Relaxed structures: Pm-3m TlCl(100) on Immm K2PtS2(011)

6 cells of TlCl(100) on 4 of K2PtS2(011), with [001] along [100]; the film is strained by +2.6% and −4.9% in the plane and +1.0% along its normal. The learned potential PET-MAD placed the film on the substrate, for up to three pairs of terminations. DFT then relaxed up to 6 Å on each side of the interface, with the rest of the substrate held and the rest of the film rigid, and the same atoms of each slab alone.

The interface (30 Cl, 32 K, 16 Pt, 32 S and 30 Tl atoms), relaxed in r2SCAN+rVV10:
140
Lattice="7.2203 0 0 -3.6101 11.6803 0 0 0 53.76" pbc="T T F"
K -0.001 1.288 6.649
K 3.609 1.288 6.649
K -1.806 7.128 6.649
K 1.804 7.128 6.649
S 1.801 3.858 7.015
S 5.412 3.858 7.015
S -0.004 9.698 7.015
S 3.606 9.698 7.015
Pt -0.005 4.74 8.26
Pt 3.605 4.74 8.26
Pt -1.81 10.58 8.26
Pt 1.8 10.58 8.26
S 1.801 5.673 9.485
S 5.411 5.673 9.485
S -0.004 11.513 9.485
S 3.606 11.513 9.485
K 1.804 2.476 10.017
K 5.414 2.476 10.017
K -0.001 8.316 10.017
K 3.609 8.316 10.017
K 0 5.433 12.137
K 3.61 5.433 12.137
K -1.805 11.274 12.137
K 1.805 11.274 12.137
S 0 2.225 12.643
S 3.61 2.225 12.643
S -1.805 8.065 12.643
S 1.805 8.065 12.643
Pt 1.805 3.152 13.867
Pt 5.415 3.152 13.867
Pt 0 8.993 13.867
Pt 3.61 8.993 13.867
S 0 4.08 15.09
S 3.61 4.08 15.09
S -1.805 9.92 15.09
S 1.805 9.92 15.09
K 0 0.871 15.596
K 3.61 0.871 15.596
K -1.805 6.712 15.596
K 1.805 6.712 15.596
K 1.805 3.857 17.761
K 5.415 3.857 17.761
K 0 9.697 17.761
K 3.61 9.697 17.761
S 1.805 0.648 18.267
S 5.415 0.648 18.267
S 0 6.489 18.267
S 3.61 6.489 18.267
Pt 0 1.576 19.49
Pt 3.61 1.576 19.49
Pt -1.805 7.416 19.49
Pt 1.805 7.416 19.49
S 1.805 2.504 20.714
S 5.415 2.504 20.714
S 0 8.344 20.714
S 3.61 8.344 20.714
K 0 5.135 21.22
K 3.61 5.135 21.22
K -1.805 10.975 21.22
K 1.805 10.975 21.22
K -1.804 8.05 23.346
K 1.806 8.056 23.323
K -0.003 2.319 23.405
K 3.617 2.319 23.405
S 1.809 4.854 23.881
S 5.419 4.86 23.892
S -0.001 10.713 23.921
S 3.613 10.71 23.923
Pt 1.806 0.007 25.107
Pt 5.417 0.004 25.102
Pt -0.005 5.799 25.079
Pt 3.622 5.799 25.08
S 1.809 6.772 26.209
S -0.003 1.03 26.256
S 3.616 1.032 26.255
S -1.801 6.746 26.293
K -0.045 9.234 26.739
K 3.661 9.231 26.746
K 1.812 3.718 27.376
K 5.421 3.914 27.696
Tl 1.807 0.035 28.604
Tl 5.416 0.008 28.567
Tl 1.796 7.278 29.049
Cl -0.064 5.308 29.937
Cl 3.654 5.299 29.919
Cl -0.014 1.905 30.03
Cl 3.623 1.895 30.046
Cl 3.677 9.549 30.188
Cl -0.07 9.555 30.209
Tl -1.816 7.392 31.605
Tl 1.8 3.695 31.924
Tl 5.409 3.671 32.014
Tl -1.811 11.41 32.135
Tl 1.803 11.506 32.11
Tl 1.796 7.614 32.314
Cl -0.011 9.522 33.918
Cl 3.613 9.519 33.916
Cl -0.007 1.71 33.981
Cl 3.608 1.704 33.979
Cl -0.012 5.653 33.961
Cl 3.611 5.65 33.96
Tl 1.801 3.679 35.87
Tl 5.411 3.679 35.87
Tl -1.81 7.572 35.87
Tl 1.801 7.572 35.87
Tl -1.81 11.466 35.87
Tl 1.801 11.466 35.87
Cl -0.004 1.732 37.787
Cl 3.606 1.732 37.787
Cl -0.004 5.626 37.787
Cl 3.606 5.626 37.787
Cl -0.004 9.519 37.787
Cl 3.606 9.519 37.787
Tl 1.801 3.679 39.704
Tl 5.411 3.679 39.704
Tl -1.81 7.572 39.704
Tl 1.801 7.572 39.704
Tl -1.81 11.466 39.704
Tl 1.801 11.466 39.704
Cl -0.004 1.732 41.621
Cl 3.606 1.732 41.621
Cl -0.004 5.626 41.621
Cl 3.606 5.626 41.621
Cl -0.004 9.519 41.621
Cl 3.606 9.519 41.621
Tl 1.802 3.68 43.316
Tl -1.808 7.574 43.316
Tl 1.802 11.467 43.316
Tl 5.412 3.683 43.849
Tl 1.802 7.577 43.849
Tl -1.809 11.47 43.849
Cl -0.018 1.735 45.556
Cl 3.614 1.733 45.556
Cl 0.004 5.626 45.556
Cl 3.592 5.628 45.556
Cl -0.018 9.522 45.556
Cl 3.614 9.52 45.556
Tl 1.805 3.676 47.065
Tl -1.806 7.57 47.065
Tl 1.805 11.463 47.065

The strained slab of Pm-3m TlCl(100) alone (30 Cl and 30 Tl atoms), relaxed in r2SCAN+rVV10:
60
Lattice="7.2203 0 0 -3.6101 11.6803 0 0 0 32" pbc="T T F"
Tl 5.417 3.677 6.765
Tl 1.807 7.57 6.765
Tl -1.803 11.464 6.765
Cl 0.002 1.731 8.245
Cl 3.609 1.732 8.244
Cl -0.001 5.625 8.244
Cl 3.612 5.625 8.244
Cl 0.001 9.518 8.245
Cl 3.61 9.518 8.244
Tl 1.806 3.68 9.934
Tl -1.804 7.573 9.935
Tl 1.806 11.466 9.934
Tl 5.417 3.679 10.471
Tl 1.807 7.572 10.471
Tl -1.804 11.465 10.471
Cl 0.001 1.731 12.168
Cl 3.611 1.731 12.168
Cl 0.001 5.625 12.168
Cl 3.611 5.624 12.169
Cl 0.001 9.518 12.168
Cl 3.611 9.518 12.168
Tl 1.807 3.678 14.097
Tl 5.417 3.678 14.097
Tl -1.803 7.571 14.097
Tl 1.807 7.571 14.097
Tl -1.803 11.465 14.097
Tl 1.807 11.465 14.097
Cl 0.002 1.731 16.014
Cl 3.612 1.731 16.014
Cl 0.002 5.625 16.014
Cl 3.612 5.625 16.014
Cl 0.002 9.518 16.014
Cl 3.612 9.518 16.014
Tl 1.807 3.678 17.931
Tl 5.417 3.678 17.931
Tl -1.803 7.571 17.931
Tl 1.807 7.571 17.931
Tl -1.803 11.465 17.931
Tl 1.807 11.465 17.931
Cl 0.002 1.731 19.848
Cl 3.612 1.731 19.848
Cl 0.002 5.625 19.848
Cl 3.612 5.625 19.848
Cl 0.002 9.518 19.848
Cl 3.612 9.518 19.848
Tl 1.809 3.679 21.543
Tl -1.802 7.573 21.543
Tl 1.809 11.466 21.543
Tl 5.418 3.682 22.076
Tl 1.808 7.576 22.076
Tl -1.802 11.469 22.076
Cl -0.012 1.734 23.783
Cl 3.62 1.732 23.782
Cl 0.01 5.625 23.782
Cl 3.598 5.627 23.783
Cl -0.012 9.521 23.783
Cl 3.62 9.519 23.782
Tl 1.811 3.675 25.291
Tl -1.799 7.569 25.291
Tl 1.811 11.462 25.291
